Relaxed surfaces of Cu2BaGe (P63/mmc)

Miller indices refer to the conventional cell with roughly a = 4.3 Å, c = 11.0 Å. A slab's termination, or an adsorbate's site, needn't be the most stable one. Unless it was free, the lattice is the bulk crystal's, which may come from another functional.

A (0001) slab (4 Ba, 8 Cu and 4 Ge atoms), relaxed in RPBE:
16
Lattice="4.3513 0 0 0 7.5367 0 0 0 27.2779" pbc="T T F"
Ba 2.176 1.628 8.217
Ge 0 7.435 10.144
Cu 2.176 6.221 10.337
Cu 0 2.399 10.559
Cu 0 4.935 10.714
Cu 2.176 1.181 11.188
Ge 2.176 3.75 11.223
Ba 2.176 6.376 13.532
Ba 0 2.608 13.746
Cu 0 4.949 16.09
Ge 0 7.518 16.055
Cu 2.176 1.167 16.564
Cu 2.176 6.167 16.719
Cu 0 2.453 16.941
Ge 2.176 3.667 17.134
Ba 0 5.396 19.061

A (0001) slab with H added as an adsorbate (8 Ba, 16 Cu, 8 Ge and 1 H atoms), relaxed in RPBE with the first 18 atoms held:
33
Lattice="4.3513 7.5367 0 -4.3513 7.5367 0 0 0 27.2779" pbc="T T F"
Ba -2.176 9.165 6.967
Ba 2.176 9.165 6.967
Ge 0 7.435 8.894
Ge 0 14.972 8.894
Cu -2.176 6.221 9.087
Cu 2.176 6.221 9.087
Cu 0 2.399 9.309
Cu 0 9.936 9.309
Cu 0 4.935 9.464
Cu 0 12.472 9.464
Cu -2.176 8.718 9.938
Cu 2.176 8.718 9.938
Ge -2.176 11.287 9.973
Ge 2.176 11.287 9.973
Ba -2.176 6.376 12.282
Ba 2.176 6.376 12.282
Ba 0 2.608 12.496
Ba 0 10.145 12.496
Cu -0.029 5.05 14.842
Cu 0.029 12.586 14.842
Ge 0 0.06 14.91
Ge 0 7.597 14.91
Ge 2.176 3.818 15.298
Cu -2.176 8.823 15.28
Cu 2.176 8.822 15.36
Cu -2.176 6.311 15.508
Cu 2.176 6.317 15.5
Cu 0.001 2.566 15.692
Ge -2.176 3.811 15.712
Cu -0.001 10.103 15.692
Ba 0.136 5.422 17.904
Ba -0.136 12.958 17.904
H 2.176 5.389 19.396

A (0001) slab (8 Ba, 16 Cu and 8 Ge atoms), relaxed in RPBE with the first 18 atoms held:
32
Lattice="4.3513 7.5367 0 -4.3513 7.5367 0 0 0 27.2779" pbc="T T F"
Ba -2.176 9.165 6.967
Ba 2.176 9.165 6.967
Ge 0 7.435 8.894
Ge 0 14.972 8.894
Cu -2.176 6.221 9.087
Cu 2.176 6.221 9.087
Cu 0 2.399 9.309
Cu 0 9.936 9.309
Cu 0 4.935 9.464
Cu 0 12.472 9.464
Cu -2.176 8.718 9.938
Cu 2.176 8.718 9.938
Ge -2.176 11.287 9.973
Ge 2.176 11.287 9.973
Ba -2.176 6.376 12.282
Ba 2.176 6.376 12.282
Ba 0 2.608 12.496
Ba 0 10.145 12.496
Cu 0 5.065 14.767
Cu 0 12.602 14.767
Ge 0 0.071 14.882
Ge 0 7.607 14.882
Cu -2.176 8.829 15.316
Cu 2.176 8.828 15.313
Ge -2.176 3.825 15.441
Ge 2.176 3.826 15.424
Cu -2.176 6.332 15.536
Cu 2.176 6.332 15.541
Cu 0 2.572 15.689
Cu 0 10.109 15.689
Ba 0 5.463 17.805
Ba 0 13 17.805

A (0001) slab with S added as an adsorbate (8 Ba, 16 Cu, 8 Ge and 1 S atoms), relaxed in RPBE with the first 18 atoms held:
33
Lattice="4.3513 7.5367 0 -4.3513 7.5367 0 0 0 27.2779" pbc="T T F"
Ba -2.176 9.165 6.967
Ba 2.176 9.165 6.967
Ge 0 7.435 8.894
Ge 0 14.972 8.894
Cu -2.176 6.221 9.087
Cu 2.176 6.221 9.087
Cu 0 2.399 9.309
Cu 0 9.936 9.309
Cu 0 4.935 9.464
Cu 0 12.472 9.464
Cu -2.176 8.718 9.938
Cu 2.176 8.718 9.938
Ge -2.176 11.287 9.973
Ge 2.176 11.287 9.973
Ba -2.176 6.376 12.282
Ba 2.176 6.376 12.282
Ba 0 2.608 12.496
Ba 0 10.145 12.496
Ge 0 0.067 14.657
Cu 0 5.012 14.857
Ge 0 7.593 14.889
Ge -2.174 3.807 15.055
Ge 2.174 3.807 15.055
Cu -2.195 8.815 15.245
Cu 2.195 8.815 15.245
Cu 0 12.614 15.207
Cu -2.145 6.287 15.502
Cu 2.145 6.287 15.502
Cu 0 10.088 15.633
Cu 0 2.501 16.04
Ba 0 5.179 17.899
Ba 0 14.706 17.859
S 0 2.404 18.461

A (0001) slab (8 Ba, 16 Cu and 8 Ge atoms), relaxed in RPBE with the first 18 atoms held:
32
Lattice="4.3513 7.5367 0 -4.3513 7.5367 0 0 0 27.2779" pbc="T T F"
Ba -2.176 9.165 6.967
Ba 2.176 9.165 6.967
Ge 0 7.435 8.894
Ge 0 14.972 8.894
Cu -2.176 6.221 9.087
Cu 2.176 6.221 9.087
Cu 0 2.399 9.309
Cu 0 9.936 9.309
Cu 0 4.935 9.464
Cu 0 12.472 9.464
Cu -2.176 8.718 9.938
Cu 2.176 8.718 9.938
Ge -2.176 11.287 9.973
Ge 2.176 11.287 9.973
Ba -2.176 6.376 12.282
Ba 2.176 6.376 12.282
Ba 0 2.608 12.496
Ba 0 10.145 12.496
Ge 0 0.022 14.616
Cu 0 5.096 14.753
Ge 0 7.62 14.973
Ge -2.179 3.832 15.158
Ge 2.179 3.832 15.158
Cu -2.217 8.83 15.379
Cu 2.217 8.83 15.379
Cu 0 12.639 15.402
Cu -2.158 6.329 15.614
Cu 2.158 6.329 15.614
Cu 0 2.604 15.744
Cu 0 10.096 15.691
Ba 0 0.02 17.83
Ba 0 5.163 17.805

A (0001) slab with H added as an adsorbate (8 Ba, 16 Cu, 8 Ge and 1 H atoms), relaxed in RPBE with the first 18 atoms held:
33
Lattice="4.3513 7.5367 0 -4.3513 7.5367 0 0 0 27.2779" pbc="T T F"
Ba -2.176 9.165 6.967
Ba 2.176 9.165 6.967
Ge 0 7.435 8.894
Ge 0 14.972 8.894
Cu -2.176 6.221 9.087
Cu 2.176 6.221 9.087
Cu 0 2.399 9.309
Cu 0 9.936 9.309
Cu 0 4.935 9.464
Cu 0 12.472 9.464
Cu -2.176 8.718 9.938
Cu 2.176 8.718 9.938
Ge -2.176 11.287 9.973
Ge 2.176 11.287 9.973
Ba -2.176 6.376 12.282
Ba 2.176 6.376 12.282
Ba 0 2.608 12.496
Ba 0 10.145 12.496
Ge 0 0.068 14.644
Cu 0 5.053 14.79
Ge 0 7.607 14.954
Ge -2.176 3.834 15.052
Ge 2.176 3.834 15.052
Cu -2.189 8.837 15.28
Cu 2.189 8.837 15.28
Cu 0 12.655 15.316
Cu -2.142 6.317 15.573
Cu 2.142 6.317 15.573
Cu 0 10.126 15.657
Cu 0 2.55 15.94
H 0 2.517 17.636
Ba 0 5.072 17.829
Ba 0 15.02 17.834

A (0001) slab with H added as an adsorbate (8 Ba, 16 Cu, 8 Ge and 1 H atoms), relaxed in RPBE with the first 18 atoms held:
33
Lattice="4.3513 7.5367 0 -4.3513 7.5367 0 0 0 27.2779" pbc="T T F"
Ba -2.176 9.165 6.967
Ba 2.176 9.165 6.967
Ge 0 7.435 8.894
Ge 0 14.972 8.894
Cu -2.176 6.221 9.087
Cu 2.176 6.221 9.087
Cu 0 2.399 9.309
Cu 0 9.936 9.309
Cu 0 4.935 9.464
Cu 0 12.472 9.464
Cu -2.176 8.718 9.938
Cu 2.176 8.718 9.938
Ge -2.176 11.287 9.973
Ge 2.176 11.287 9.973
Ba -2.176 6.376 12.282
Ba 2.176 6.376 12.282
Ba 0 2.608 12.496
Ba 0 10.145 12.496
Ge -0.018 0.042 14.665
Cu 0.018 5.086 14.827
Ge 0.014 7.614 15.007
Ge -2.174 3.819 15.177
Ge 2.173 3.83 15.309
Cu -2.207 8.837 15.354
Cu 2.214 8.833 15.397
Cu 0.001 12.633 15.392
Cu -2.16 6.328 15.486
Cu 2.154 6.325 15.639
Cu 0 10.092 15.705
Cu 0.002 2.615 15.765
Ba -0.281 5.313 17.917
Ba -4.114 7.461 17.907
H -2.165 6.426 19.168
